Relaxed crystal structures

Ca2ScSbO6 (P21/c), relaxed in r2SCAN:
{"group": "P2_1/n", "cell": {"a": 5.49, "b": 5.643, "c": 7.853, "beta": 90}, "sites": [["Ca", "4e", 0.9873, 0.05, 0.2497], ["Sc", "2c", 0, 0.5, 0], ["Sb", "2b", 0.5, 0, 0], ["O", "4e", 0.0961, 0.4671, 0.2574], ["O", "4e", 0.6937, 0.2889, 0.0519], ["O", "4e", 0.2093, 0.1975, 0.9509]]}

K2NbSbO6 (Fm-3m), relaxed in r2SCAN:
{"group": "Fm-3m", "cell": {"a": 7.955}, "sites": [["K", "8c", 0.25, 0.25, 0.25], ["Nb", "4a", 0, 0, 0], ["Sb", "4b", 0.5, 0.5, 0.5], ["O", "24e", 0.25, 0, 0]]}

Na2NbSbO6 (P21/c), relaxed in r2SCAN:
{"group": "P2_1/n", "cell": {"a": 5.431, "b": 5.497, "c": 7.735, "beta": 90}, "sites": [["Na", "4e", 0.9944, 0.0292, 0.2504], ["Nb", "2c", 0, 0.5, 0], ["Sb", "2b", 0.5, 0, 0], ["O", "4e", 0.0732, 0.4847, 0.2503], ["O", "4e", 0.7096, 0.2885, 0.0371], ["O", "4e", 0.2107, 0.2113, 0.962]]}

K2NbSbO6 (R-3m), relaxed in r2SCAN:
{"group": "R-3m", "cell": {"a": 5.626, "c": 27.558}, "sites": [["K", "3a", 0, 0, 0], ["K", "3b", 0, 0, 0.5], ["K", "6c", 0, 0, 0.2501], ["Nb", "6c", 0, 0, 0.3754], ["Sb", "6c", 0, 0, 0.1253], ["O", "9e", 0.5, 0, 0], ["O", "9d", 0.5, 0, 0.5], ["O", "18h", 0.5007, 0.4993, 0.2499]]}

K2TaSbO6 (R-3m), relaxed in r2SCAN:
{"group": "R-3m", "cell": {"a": 5.621, "c": 27.534}, "sites": [["K", "3a", 0, 0, 0], ["K", "3b", 0, 0, 0.5], ["K", "6c", 0, 0, 0.2498], ["Ta", "6c", 0, 0, 0.3753], ["Sb", "6c", 0, 0, 0.1252], ["O", "9e", 0.5, 0, 0], ["O", "9d", 0.5, 0, 0.5], ["O", "18h", 0.5006, 0.4994, 0.2499]]}

K2NbSbO6 (I4/mmm), relaxed in r2SCAN:
{"group": "I4/mmm", "cell": {"a": 11.257, "c": 7.948}, "sites": [["K", "4e", 0, 0, 0.2492], ["K", "4d", 0, 0.5, 0.25], ["K", "8f", 0.25, 0.25, 0.25], ["Nb", "8i", 0.2505, 0, 0], ["Sb", "8j", 0.2508, 0.5, 0], ["O", "8h", 0.1247, 0.1247, 0], ["O", "8h", 0.3749, 0.3749, 0], ["O", "16l", 0.3754, 0.1258, 0], ["O", "16n", 0, 0.2496, 0.2499]]}

K2NbSbO6 (I4/mmm), relaxed in r2SCAN:
{"group": "I4/mmm", "cell": {"a": 5.623, "c": 15.927}, "sites": [["K", "4c", 0, 0.5, 0], ["K", "4d", 0, 0.5, 0.25], ["Nb", "4e", 0, 0, 0.1251], ["Sb", "4e", 0, 0, 0.3753], ["O", "2a", 0, 0, 0], ["O", "2b", 0, 0, 0.5], ["O", "4e", 0, 0, 0.2506], ["O", "16m", 0.2499, 0.2499, 0.1248]]}

K2NbSbO6 (I4/mmm), relaxed in HSE06:
{"group": "I4/mmm", "cell": {"a": 5.606, "c": 15.883}, "sites": [["K", "4c", 0, 0.5, 0], ["K", "4d", 0, 0.5, 0.25], ["Nb", "4e", 0, 0, 0.125], ["Sb", "4e", 0, 0, 0.3752], ["O", "2a", 0, 0, 0], ["O", "2b", 0, 0, 0.5], ["O", "4e", 0, 0, 0.2504], ["O", "16m", 0.2496, 0.2496, 0.1248]]}
